Relaxed structures: P6/mmm CoSn(10-10) on I-42d AgGaSe2(110)

4 cells of CoSn(10-10) on 2 of AgGaSe2(110), with [1-21-3] along [1-11]; the film is strained by +4.4% and +1.6% in the plane and −1.9% along its normal. The learned potential PET-MAD placed the film on the substrate, for up to three pairs of terminations. DFT then relaxed up to 6 Å on each side of the interface, with the rest of the substrate held and the rest of the film rigid, and the same atoms of each slab alone.

The interface (22 Ag, 36 Co, 22 Ga, 44 Se and 36 Sn atoms), relaxed in r2SCAN+rVV10:
160
Lattice="6.9204 0 0 3.4195 13.3908 0 0 0 50.4" pbc="T T F"
Se 2.889 6.029 7.553
Se 8.059 12.725 7.553
Se 6.92 2.494 8.214
Se 5.17 9.19 8.214
Ga 6.448 0.194 8.67
Ag 2.323 3.78 8.659
Ga 4.698 6.889 8.67
Ag 7.493 10.475 8.659
Ag 2.001 6.541 9.969
Ag 7.171 13.237 9.969
Se 6.27 5.834 10.118
Se 4.52 12.53 10.118
Ga 6.018 3.424 10.228
Ga 4.267 10.119 10.228
Se 3.772 2.532 10.417
Se 8.942 9.227 10.417
Se 7.193 2.64 12.213
Se 5.442 9.336 12.213
Ga 2.578 3.336 12.348
Ga 7.748 10.031 12.348
Ag 6.903 0.014 12.358
Se 2.694 5.754 12.439
Ag 5.152 6.709 12.358
Se 7.864 12.449 12.439
Se 3.589 2.408 14.328
Se 8.759 9.103 14.328
Ga 3.46 0 14.458
Ag 6.045 3.348 14.458
Ga 1.71 6.695 14.458
Ag 4.295 10.043 14.458
Se 6.333 5.961 14.588
Se 4.583 12.657 14.588
Se 2.873 5.961 16.442
Se 8.043 12.657 16.442
Ga 0 0 16.573
Ag 2.585 3.348 16.573
Ga 5.17 6.695 16.573
Ag 7.755 10.043 16.573
Se 7.05 2.408 16.703
Se 5.299 9.103 16.703
Se 6.174 5.755 18.557
Se 4.424 12.451 18.557
Ag 3.46 0 18.687
Ga 6.045 3.348 18.687
Ag 1.71 6.695 18.687
Ga 4.295 10.043 18.687
Se 3.748 2.614 18.817
Se 8.918 9.309 18.817
Se 7.209 2.614 20.672
Se 5.458 9.309 20.672
Ag 0 0 20.802
Ga 2.585 3.348 20.802
Ag 5.17 6.695 20.802
Ga 7.755 10.043 20.802
Se 2.714 5.755 20.932
Se 7.884 12.451 20.932
Se 3.589 2.408 22.787
Se 8.759 9.103 22.787
Ga 3.46 0 22.917
Ag 6.045 3.348 22.917
Ga 1.71 6.695 22.917
Ag 4.295 10.043 22.917
Se 6.333 5.961 23.047
Se 4.583 12.657 23.047
Ag 2.439 3.467 24.882
Se 2.821 6.046 24.94
Se 8.082 12.62 24.907
Ga 0.029 0.009 25.043
Ga 5.144 6.701 25.015
Se 5.421 9.093 25.077
Ag 7.9 9.996 25.136
Se 6.978 2.414 25.206
Se 6.078 5.75 27.015
Ga 4.335 9.998 27.008
Se 4.571 12.452 26.96
Se 3.575 2.59 27.093
Ga 5.844 3.335 27.144
Ag 8.57 6.877 27.173
Ag 7.245 13.325 27.288
Se 9.002 9.436 27.505
Se 5.681 9.192 28.906
Ag 9.81 12.792 28.875
Se 6.99 2.703 29.209
Ga 2.656 2.933 29.325
Se 2.012 5.435 29.372
Ag 5.539 6.497 29.49
Ga 2.89 9.974 29.843
Se 7.283 12.985 29.878
Co 7.168 4.724 30.857
Co 4.682 8.675 30.954
Co 3.171 1.609 31.136
Sn 2.48 7.318 31.129
Sn 0.963 0.043 31.179
Sn 5.04 3.374 31.184
Sn 7.224 9.842 31.214
Co 9.003 11.792 31.159
Sn 6.022 6.722 32.237
Sn 1.757 3.379 32.41
Sn 4.421 0.061 32.739
Sn 3.527 10.178 32.652
Co 8.367 5.918 33.143
Co 6.299 4.247 33.268
Co 3.769 7.635 33.31
Co 5.864 9.224 33.295
Co 2.015 0.902 33.351
Co 4.109 2.556 33.392
Co 8.067 10.938 33.418
Co 3.274 12.633 33.36
Sn 3.891 5.108 33.922
Sn 6.571 1.783 34.012
Sn 8.215 8.378 34.014
Sn 5.667 11.774 34.01
Co 0.921 0.07 35.517
Co 5.233 3.455 35.501
Sn 7.368 5.098 35.465
Co 2.595 6.72 35.474
Sn 4.797 8.404 35.524
Co 6.91 10.07 35.513
Sn 3.051 1.753 35.553
Sn 9.115 11.773 35.563
Sn 6.521 1.732 37.009
Sn 3.916 5.08 37.009
Sn 8.231 8.427 37.009
Sn 5.626 11.775 37.009
Co 1.983 0.896 37.724
Co 4.139 2.569 37.722
Co 6.298 4.244 37.724
Co 1.534 5.917 37.722
Co 3.692 7.592 37.724
Co 5.849 9.265 37.722
Co 8.007 10.939 37.724
Co 3.243 12.613 37.722
Sn 4.363 0.06 38.481
Sn 1.758 3.408 38.481
Sn 6.073 6.756 38.481
Sn 3.468 10.103 38.481
Sn 0.904 0.052 39.88
Sn 5.219 3.4 39.88
Sn 2.614 6.748 39.88
Sn 6.929 10.095 39.88
Co 3.057 1.731 39.979
Co 7.372 5.079 39.979
Co 4.767 8.427 39.979
Co 9.082 11.774 39.979
Sn 4.359 0.057 41.592
Sn 1.754 3.404 41.592
Sn 6.069 6.752 41.592
Sn 3.464 10.1 41.592
Co 1.917 0.844 42.022
Co 4.197 2.615 42.023
Co 6.232 4.191 42.022
Co 1.592 5.963 42.023
Co 3.627 7.539 42.022
Co 5.907 9.31 42.023
Co 7.942 10.887 42.022
Co 3.302 12.658 42.023
Sn 6.517 1.731 42.841
Sn 3.912 5.079 42.841
Sn 8.227 8.427 42.841
Sn 5.621 11.774 42.841

The strained slab of P6/mmm CoSn(10-10) alone (36 Co and 36 Sn atoms), relaxed in r2SCAN+rVV10:
72
Lattice="6.9204 0 0 3.4195 13.3908 0 0 0 25.6" pbc="T T F"
Sn 0.9 0.047 6.963
Co 3.056 1.726 6.975
Sn 5.215 3.395 6.963
Co 7.371 5.073 6.975
Sn 2.609 6.742 6.963
Co 4.766 8.421 6.975
Sn 6.924 10.09 6.963
Co 9.081 11.769 6.975
Sn 4.357 0.05 8.257
Sn 1.751 3.398 8.257
Sn 6.066 6.746 8.257
Sn 3.461 10.093 8.257
Co 1.998 0.906 9.135
Co 4.11 2.544 9.136
Co 6.313 4.253 9.135
Co 1.504 5.891 9.136
Co 3.708 7.601 9.135
Co 5.819 9.239 9.136
Co 8.023 10.949 9.135
Co 3.214 12.587 9.136
Sn 6.514 1.725 9.785
Sn 3.909 5.072 9.785
Sn 8.224 8.42 9.785
Sn 5.619 11.768 9.785
Co 0.897 0.052 11.32
Sn 3.054 1.726 11.337
Co 5.213 3.4 11.32
Sn 7.369 5.074 11.337
Co 2.607 6.748 11.32
Sn 4.763 8.422 11.337
Co 6.922 10.095 11.32
Sn 9.079 11.769 11.337
Sn 6.515 1.727 12.821
Sn 3.91 5.075 12.821
Sn 8.225 8.422 12.821
Sn 5.62 11.77 12.821
Co 1.976 0.892 13.535
Co 4.133 2.565 13.534
Co 6.292 4.239 13.535
Co 1.527 5.912 13.534
Co 3.686 7.587 13.535
Co 5.843 9.26 13.534
Co 8.001 10.935 13.535
Co 3.237 12.608 13.534
Sn 4.357 0.055 14.292
Sn 1.752 3.403 14.292
Sn 6.067 6.751 14.292
Sn 3.462 10.099 14.292
Sn 0.898 0.047 15.692
Sn 5.213 3.395 15.692
Sn 2.608 6.743 15.692
Sn 6.923 10.091 15.692
Co 3.051 1.726 15.791
Co 7.366 5.074 15.791
Co 4.761 8.422 15.791
Co 9.076 11.77 15.791
Sn 4.353 0.052 17.404
Sn 1.748 3.399 17.404
Sn 6.063 6.747 17.404
Sn 3.458 10.095 17.404
Co 1.911 0.839 17.833
Co 4.191 2.61 17.834
Co 6.226 4.186 17.833
Co 1.586 5.958 17.834
Co 3.621 7.534 17.833
Co 5.901 9.306 17.834
Co 7.936 10.882 17.833
Co 3.296 12.653 17.834
Sn 6.511 1.726 18.653
Sn 3.905 5.074 18.653
Sn 8.22 8.422 18.653
Sn 5.615 11.769 18.653

The interface (22 Ag, 36 Co, 22 Ga, 44 Se and 36 Sn atoms), relaxed in r2SCAN+rVV10:
160
Lattice="6.9204 0 0 3.4195 13.3908 0 0 0 50.4" pbc="T T F"
Se 2.889 6.029 7.623
Se 8.059 12.725 7.623
Se 6.92 2.494 8.285
Se 5.17 9.19 8.285
Ga 6.448 0.194 8.741
Ag 2.323 3.78 8.73
Ga 4.698 6.889 8.741
Ag 7.493 10.475 8.73
Ag 2.001 6.541 10.04
Ag 7.171 13.237 10.04
Se 6.27 5.834 10.189
Se 4.52 12.53 10.189
Ga 6.018 3.424 10.298
Ga 4.267 10.119 10.298
Se 3.772 2.532 10.487
Se 8.942 9.227 10.487
Se 7.193 2.64 12.283
Se 5.442 9.336 12.283
Ag 6.903 0.014 12.428
Ga 2.578 3.336 12.418
Ag 5.152 6.709 12.428
Ga 7.748 10.031 12.418
Se 2.694 5.754 12.51
Se 7.864 12.449 12.51
Se 3.589 2.408 14.398
Se 8.759 9.103 14.398
Ga 3.46 0 14.528
Ag 6.045 3.348 14.528
Ga 1.71 6.695 14.528
Ag 4.295 10.043 14.528
Se 6.333 5.961 14.658
Se 4.583 12.657 14.658
Se 2.873 5.961 16.513
Se 8.043 12.657 16.513
Ga 0 0 16.643
Ag 2.585 3.348 16.643
Ga 5.17 6.695 16.643
Ag 7.755 10.043 16.643
Se 7.05 2.408 16.773
Se 5.299 9.103 16.773
Se 6.174 5.755 18.628
Se 4.424 12.451 18.628
Ag 3.46 0 18.758
Ga 6.045 3.348 18.758
Ag 1.71 6.695 18.758
Ga 4.295 10.043 18.758
Se 3.748 2.614 18.888
Se 8.918 9.309 18.888
Se 7.209 2.614 20.742
Se 5.458 9.309 20.742
Ag 0 0 20.873
Ga 2.585 3.348 20.873
Ag 5.17 6.695 20.873
Ga 7.755 10.043 20.873
Se 2.714 5.755 21.003
Se 7.884 12.451 21.003
Se 3.589 2.408 22.857
Se 8.759 9.103 22.857
Ga 3.46 0 22.987
Ag 6.045 3.348 22.987
Ga 1.71 6.695 22.987
Ag 4.295 10.043 22.987
Se 6.333 5.961 23.117
Se 4.583 12.657 23.117
Se 2.855 5.957 24.963
Se 8.069 12.658 24.997
Ga 0.032 0.045 25.096
Ga 5.166 6.67 25.116
Se 5.344 9.087 25.119
Se 7.081 2.447 25.247
Ag 2.683 3.302 25.22
Ag 7.813 9.985 25.166
Ag 8.379 7.407 26.7
Se 6.222 5.792 27.102
Ga 4.433 10.067 27.131
Se 4.529 12.533 27.076
Ga 6.046 3.404 27.228
Ag 3.567 0.005 27.309
Se 3.793 2.622 27.53
Se 9.057 9.778 27.546
Ag 6.103 0.093 28.555
Se 5.969 9.017 28.589
Se 2.767 6.073 28.657
Se 7.354 2.504 29.102
Ga 2.517 3.781 29.371
Ag 5.171 6.636 29.644
Se 7.399 12.492 29.831
Ga 9.176 10.156 29.977
Sn 1.851 6.433 31.079
Sn 6.108 9.711 31.074
Sn 4.53 2.908 31.224
Sn 3.634 12.954 31.179
Co 6.957 2.214 31.507
Co 4.724 0.368 31.752
Co 2.243 3.842 31.8
Co 8.448 8.88 31.848
Co 3.749 10.553 31.822
Co 6.038 12.204 31.787
Co 4.263 5.477 31.873
Co 6.447 7.216 31.917
Sn 6.709 4.673 32.314
Sn 2.322 1.32 32.426
Sn 4.004 8.024 32.398
Sn 8.341 11.327 32.649
Sn 5.805 1.296 33.939
Co 0.958 2.958 33.908
Co 5.341 6.317 33.93
Sn 3.181 4.639 34.03
Co 2.756 9.63 34.019
Sn 4.881 11.358 33.996
Co 7.015 13.046 33.999
Sn 7.495 8.017 34.065
Sn 6.626 4.641 35.426
Sn 2.302 1.313 35.463
Sn 4.039 7.973 35.47
Sn 8.341 11.345 35.556
Co 4.696 0.46 36.192
Co 6.853 2.133 36.191
Co 2.091 3.808 36.192
Co 4.247 5.481 36.191
Co 6.406 7.156 36.192
Co 8.562 8.829 36.191
Co 3.801 10.503 36.192
Co 5.957 12.176 36.191
Sn 4.473 2.97 36.906
Sn 1.867 6.318 36.906
Sn 6.182 9.666 36.906
Sn 3.577 13.013 36.906
Co 5.777 1.295 38.405
Sn 1.012 2.964 38.391
Co 3.171 4.643 38.405
Sn 5.327 6.312 38.391
Co 7.486 7.99 38.405
Sn 2.722 9.659 38.391
Co 4.881 11.338 38.405
Sn 7.037 13.007 38.391
Sn 4.468 2.967 39.927
Sn 1.863 6.314 39.927
Sn 6.178 9.662 39.927
Sn 3.573 13.01 39.927
Co 4.665 0.436 40.601
Co 6.876 2.151 40.605
Co 2.06 3.784 40.601
Co 4.271 5.499 40.605
Co 6.375 7.131 40.601
Co 8.586 8.847 40.605
Co 3.77 10.479 40.601
Co 5.981 12.194 40.605
Sn 2.311 1.293 41.455
Sn 6.626 4.641 41.455
Sn 4.021 7.988 41.455
Sn 8.336 11.336 41.455
Co 1.014 2.971 42.742
Co 5.329 6.319 42.742
Co 2.724 9.666 42.742
Co 7.039 13.014 42.742
Sn 5.779 1.282 42.779
Sn 3.174 4.63 42.779
Sn 7.489 7.978 42.779
Sn 4.884 11.325 42.779

The strained slab of P6/mmm CoSn(10-10) alone (36 Co and 36 Sn atoms), relaxed in r2SCAN+rVV10:
72
Lattice="6.9204 0 0 3.4195 13.3908 0 0 0 25.6" pbc="T T F"
Sn 4.484 2.966 7.036
Sn 1.879 6.313 7.036
Sn 6.194 9.661 7.036
Sn 3.589 13.009 7.036
Co 4.787 0.516 7.777
Co 6.787 2.068 7.777
Co 2.181 3.863 7.777
Co 4.182 5.416 7.777
Co 6.496 7.211 7.777
Co 8.497 8.764 7.777
Co 3.891 10.559 7.777
Co 5.892 12.111 7.777
Sn 2.327 1.292 8.215
Sn 6.642 4.639 8.215
Sn 4.037 7.987 8.215
Sn 8.352 11.335 8.215
Co 1.025 2.966 9.803
Co 5.34 6.314 9.803
Co 2.735 9.661 9.803
Co 7.05 13.009 9.803
Sn 5.787 1.292 9.931
Sn 3.182 4.64 9.931
Sn 7.497 7.987 9.931
Sn 4.891 11.335 9.931
Sn 2.328 1.292 11.302
Sn 6.643 4.64 11.302
Sn 4.037 7.988 11.302
Sn 8.353 11.336 11.302
Co 4.709 0.456 12.067
Co 6.865 2.129 12.066
Co 2.104 3.804 12.067
Co 4.26 5.477 12.066
Co 6.419 7.152 12.067
Co 8.575 8.825 12.066
Co 3.814 10.499 12.067
Co 5.97 12.172 12.066
Sn 4.486 2.966 12.781
Sn 1.88 6.314 12.781
Sn 6.195 9.662 12.781
Sn 3.59 13.009 12.781
Co 5.79 1.291 14.28
Sn 1.025 2.96 14.266
Co 3.184 4.639 14.28
Sn 5.34 6.307 14.266
Co 7.499 7.986 14.28
Sn 2.735 9.655 14.266
Co 4.894 11.334 14.28
Sn 7.05 13.003 14.266
Sn 4.481 2.963 15.801
Sn 1.876 6.31 15.801
Sn 6.191 9.658 15.801
Sn 3.586 13.006 15.801
Co 4.678 0.432 16.476
Co 6.889 2.147 16.479
Co 2.073 3.78 16.476
Co 4.284 5.495 16.479
Co 6.388 7.127 16.476
Co 8.599 8.843 16.479
Co 3.783 10.475 16.476
Co 5.994 12.19 16.479
Sn 2.324 1.289 17.33
Sn 6.639 4.636 17.33
Sn 4.033 7.984 17.33
Sn 8.348 11.332 17.33
Co 1.027 2.967 18.617
Co 5.342 6.314 18.617
Co 2.737 9.662 18.617
Co 7.052 13.01 18.617
Sn 5.792 1.278 18.654
Sn 3.187 4.626 18.654
Sn 7.502 7.974 18.654
Sn 4.897 11.321 18.654
